Relaxed structures: P42/mnm MoO2(100) on P63mc GaN(10-10)

4 cells of MoO2(100) on 3 of GaN(10-10), with [001] along [0001]; the film is strained by −2.8% and −4.2% in the plane and +3.8% along its normal. The learned potential PET-MAD placed the film on the substrate, for up to three pairs of terminations. DFT then relaxed up to 6 Å on each side of the interface, with the rest of the substrate held and the rest of the film rigid, and the same atoms of each slab alone.

The interface (42 Ga, 20 Mo, 42 N and 40 O atoms), relaxed in r2SCAN+rVV10:
144
Lattice="0 5.1828 0 -9.5471 0 0 0 0 44.8" pbc="T T F"
N -6.364 3.224 6.534
N -3.182 3.224 6.534
N 0.001 3.224 6.534
Ga -6.366 5.015 6.798
Ga -3.183 5.015 6.798
Ga -0.001 5.015 6.798
Ga -7.954 2.605 7.339
Ga -4.772 2.605 7.339
Ga -1.59 2.605 7.339
N -7.957 0.658 7.413
N -4.774 0.658 7.413
N -1.592 0.658 7.413
N -7.955 3.223 9.259
N -4.773 3.223 9.259
N -1.59 3.223 9.259
Ga -7.957 5.163 9.313
Ga -4.774 5.163 9.313
Ga -1.592 5.163 9.313
N -6.367 0.646 10.177
N -3.184 0.646 10.177
N -0.002 0.646 10.177
Ga -9.546 2.606 10.167
Ga -6.364 2.606 10.167
Ga -3.181 2.606 10.167
Ga -6.365 0 12.015
Ga -3.182 0 12.015
Ga 0 0 12.015
N -6.365 3.23 12.015
N -3.182 3.23 12.015
N 0 3.23 12.015
N -7.956 0.639 12.934
N -4.774 0.639 12.934
N -1.591 0.639 12.934
Ga -7.956 2.591 12.934
Ga -4.774 2.591 12.934
Ga -1.591 2.591 12.934
Ga -7.956 0 14.771
Ga -4.774 0 14.771
Ga -1.591 0 14.771
N -7.956 3.23 14.771
N -4.774 3.23 14.771
N -1.591 3.23 14.771
N -6.365 0.639 15.69
N -3.182 0.639 15.69
N 0 0.639 15.69
Ga -6.365 2.591 15.69
Ga -3.182 2.591 15.69
Ga 0 2.591 15.69
Ga -6.365 0 17.527
Ga -3.182 0 17.527
Ga 0 0 17.527
N -6.365 3.23 17.527
N -3.182 3.23 17.527
N 0 3.23 17.527
N -7.956 0.639 18.446
N -4.774 0.639 18.446
N -1.591 0.639 18.446
Ga -7.956 2.591 18.446
Ga -4.774 2.591 18.446
Ga -1.591 2.591 18.446
Ga -7.972 0.001 20.283
Ga -4.783 0.012 20.301
Ga -1.569 0.01 20.295
N -7.947 3.233 20.276
N -4.791 3.234 20.292
N -1.597 3.238 20.274
N -3.163 0.639 21.146
Ga -9.544 2.588 21.134
N -6.408 0.627 21.195
Ga -6.368 2.57 21.2
Ga -3.199 2.576 21.165
N -9.523 0.644 21.254
Ga -3.16 0.016 23.044
N -9.546 3.279 22.97
N -3.196 3.264 23.03
N -6.397 3.228 23.079
Ga -6.396 5.158 23.079
Ga -9.534 0.028 23.185
N -4.789 0.692 23.59
Ga -1.587 2.502 23.638
Ga -8.001 2.502 23.782
N -1.605 0.707 23.903
Ga -4.782 2.511 23.872
N -7.885 0.613 24.151
O -8.709 2.627 25.556
O -3.716 4.826 25.585
O -4.677 2.389 25.784
O -0.108 5.039 26.18
Mo -8.117 0.797 26.406
Mo -3.418 1.136 26.804
Mo -3.517 3.543 26.95
Mo -8.362 3.721 27.031
O -6.871 4.834 27.541
O -7.144 2.199 27.62
O -2.189 2.344 27.732
O -2.33 4.949 27.793
O -4.657 1.024 28.209
O -9.361 1.041 28.395
O -4.718 3.544 28.36
O -9.469 3.661 28.495
Mo -5.93 2.179 29.266
Mo -5.862 4.979 29.289
Mo -1.097 5.06 29.338
Mo -1.038 2.212 29.365
O -7.067 0.98 30.328
O -7.005 3.586 30.255
O -2.202 3.625 30.327
O -2.284 1.05 30.382
O -4.654 2.295 30.785
O -4.637 4.908 30.792
O -9.431 2.3 30.887
O -9.439 4.918 30.869
Mo -8.275 1.016 31.838
Mo -3.501 1.016 31.838
Mo -8.275 3.608 31.838
Mo -3.501 3.608 31.838
O -7.18 2.311 32.94
O -2.407 2.311 32.94
O -7.18 4.902 32.94
O -2.407 4.902 32.94
O -4.787 1.013 33.334
O -0.014 1.013 33.334
O -4.787 3.604 33.334
O -0.014 3.604 33.334
Mo -5.907 2.309 34.354
Mo -1.133 2.309 34.354
Mo -5.907 4.901 34.354
Mo -1.133 4.901 34.354
O -7.014 1.014 35.503
O -2.24 1.014 35.503
O -7.014 3.605 35.503
O -2.24 3.605 35.503
O -9.488 2.313 36.018
O -4.715 2.313 36.018
O -9.488 4.904 36.018
O -4.715 4.904 36.018
Mo -8.273 1.017 36.857
Mo -3.499 1.017 36.857
Mo -8.273 3.608 36.857
Mo -3.499 3.608 36.857
O -8.022 2.313 38.229
O -3.248 2.313 38.229
O -8.022 4.904 38.229
O -3.248 4.904 38.229

The strained slab of P42/mnm MoO2(100) alone (20 Mo and 40 O atoms), relaxed in r2SCAN+rVV10:
60
Lattice="0 5.1828 0 -9.5471 0 0 0 0 25.92" pbc="T T F"
O -8.588 2.32 6.672
O -3.818 2.288 6.674
O -8.592 4.88 6.674
O -3.814 4.911 6.672
Mo -8.209 1.009 8.008
Mo -3.435 3.6 8.008
Mo -3.496 1.008 8.052
Mo -8.27 3.599 8.052
O -6.913 2.329 8.682
O -2.141 2.279 8.683
O -6.915 4.87 8.683
O -2.139 4.92 8.681
O -9.389 1.01 9.411
O -4.735 1.007 9.45
O -9.509 3.598 9.449
O -4.615 3.601 9.411
Mo -1.099 2.2 10.466
Mo -5.871 2.407 10.465
Mo -5.872 4.792 10.466
Mo -1.097 4.999 10.465
O -6.998 1.01 11.393
O -2.225 3.601 11.393
O -2.31 1.007 11.465
O -7.084 3.598 11.465
O -9.429 2.286 11.934
O -4.656 2.321 11.934
O -9.43 4.912 11.934
O -4.655 4.877 11.934
Mo -8.289 1.008 12.974
Mo -3.515 1.008 12.974
Mo -8.289 3.6 12.974
Mo -3.515 3.6 12.974
O -7.194 2.303 14.075
O -2.421 2.303 14.075
O -7.194 4.894 14.075
O -2.421 4.894 14.075
O -4.801 1.005 14.469
O -0.028 1.005 14.469
O -4.801 3.596 14.469
O -0.028 3.596 14.469
Mo -5.921 2.301 15.489
Mo -1.147 2.301 15.489
Mo -5.921 4.892 15.489
Mo -1.147 4.892 15.489
O -7.028 1.006 16.639
O -2.254 1.006 16.639
O -7.028 3.597 16.639
O -2.254 3.597 16.639
O -9.502 2.305 17.153
O -4.729 2.305 17.153
O -9.502 4.896 17.153
O -4.729 4.896 17.153
Mo -8.287 1.009 17.992
Mo -3.513 1.009 17.992
Mo -8.287 3.6 17.992
Mo -3.513 3.6 17.992
O -8.036 2.305 19.365
O -3.262 2.305 19.365
O -8.036 4.896 19.365
O -3.262 4.896 19.365
